Relaxed point defects in Hf4SiN3 (P63/mmc)

Each is one defect in a periodic cell, named by the atoms that it adds and removes. Nearby atoms may have rearranged, and its site needn't be the most stable one. Unless it was free, the lattice is the bulk crystal's, which may come from another functional.

One interstitial Si atom (Hf56N42Si15), relaxed in r2SCAN with the lattice free:
113
Lattice="8.0288 -2.7613 0 1.5877 -8.3358 0 0 0 -23.786" pbc="T T T"
N 1.617 -8.326 -23.769
N 4.825 -8.319 -23.759
N 8.045 -8.309 -23.773
N 3.218 -5.546 -23.766
N 6.443 -5.544 -23.769
N 1.622 -2.77 -23.766
N 4.843 -2.768 -23.753
Hf 6.433 -9.244 -22.422
Hf 1.619 -6.483 -22.424
Hf 4.836 -6.459 -22.424
Hf 8.044 -6.468 -22.429
Hf 3.233 -3.68 -22.428
Hf 6.444 -3.686 -22.422
Hf 1.631 -0.914 -22.424
N 8.037 -10.167 -21.185
N 3.229 -7.394 -21.184
N 6.434 -7.389 -21.183
N 1.628 -4.621 -21.188
N 4.831 -4.615 -21.182
N 8.053 -4.61 -21.188
N 3.235 -1.838 -21.178
Hf 1.61 -8.323 -19.88
Hf 4.826 -8.324 -19.885
Hf 8.041 -8.311 -19.884
Hf 3.224 -5.545 -19.875
Hf 6.447 -5.538 -19.881
Hf 1.621 -2.765 -19.875
Hf 4.846 -2.765 -19.884
Si 6.437 -9.244 -17.845
Si 1.62 -6.468 -17.845
Si 4.846 -6.471 -17.845
Si 8.049 -6.472 -17.845
Si 3.241 -3.683 -17.845
Si 6.457 -3.681 -17.845
Si 1.635 -0.907 -17.845
Hf 1.61 -8.323 -15.809
Hf 4.826 -8.324 -15.804
Hf 8.041 -8.311 -15.806
Hf 3.224 -5.545 -15.814
Hf 6.447 -5.538 -15.808
Hf 1.621 -2.765 -15.814
Hf 4.846 -2.765 -15.806
N 8.037 -10.167 -14.505
N 3.229 -7.394 -14.506
N 6.434 -7.389 -14.506
N 1.628 -4.621 -14.501
N 4.831 -4.615 -14.507
N 8.053 -4.61 -14.501
N 3.235 -1.838 -14.511
Hf 6.433 -9.244 -13.267
Hf 1.619 -6.483 -13.265
Hf 4.836 -6.459 -13.265
Hf 8.044 -6.468 -13.26
Hf 3.233 -3.68 -13.261
Hf 6.444 -3.686 -13.267
Hf 1.631 -0.914 -13.265
N 1.617 -8.326 -11.92
N 4.825 -8.319 -11.93
N 8.045 -8.309 -11.916
N 3.218 -5.546 -11.923
N 6.443 -5.544 -11.92
N 1.622 -2.77 -11.924
N 4.843 -2.768 -11.936
Hf 8.02 -10.162 -10.609
Hf 3.23 -7.406 -10.575
Hf 6.422 -7.394 -10.583
Hf 1.624 -4.611 -10.569
Hf 4.839 -4.616 -10.593
Hf 8.046 -4.597 -10.595
Hf 3.243 -1.853 -10.591
N 1.602 -6.464 -9.385
N 8.054 -6.454 -9.357
N 1.582 -0.931 -9.362
N 6.482 -9.236 -9.342
N 4.835 -6.457 -9.345
N 3.183 -3.699 -9.339
N 6.485 -3.699 -9.34
Hf 4.863 -8.357 -8.127
Hf 3.272 -5.523 -8.07
Hf 4.835 -2.786 -8.111
Hf 1.606 -8.271 -7.997
Hf 8.077 -8.328 -7.954
Hf 6.451 -5.577 -7.971
Hf 1.629 -2.686 -7.96
Si 7.8 -10.274 -5.952
Si 3.319 -8.612 -5.952
Si 6.144 -7.51 -5.952
Si 8.397 -6.617 -5.952
Si 1.86 -6.272 -5.952
Si 4.744 -4.62 -5.952
Si 7.59 -4.293 -5.952
Si 3.4 -2.1 -5.952
Hf 1.606 -8.271 -3.906
Hf 8.077 -8.328 -3.949
Hf 6.451 -5.577 -3.933
Hf 1.629 -2.686 -3.944
Hf 4.863 -8.357 -3.776
Hf 3.272 -5.523 -3.833
Hf 4.835 -2.786 -3.792
N 6.482 -9.236 -2.561
N 4.835 -6.457 -2.558
N 3.183 -3.699 -2.565
N 6.485 -3.699 -2.564
N 1.602 -6.464 -2.518
N 8.054 -6.454 -2.547
N 1.582 -0.931 -2.541
Hf 8.02 -10.162 -1.294
Hf 3.23 -7.406 -1.328
Hf 6.422 -7.394 -1.32
Hf 1.624 -4.611 -1.334
Hf 4.839 -4.616 -1.311
Hf 8.046 -4.597 -1.308
Hf 3.243 -1.853 -1.312
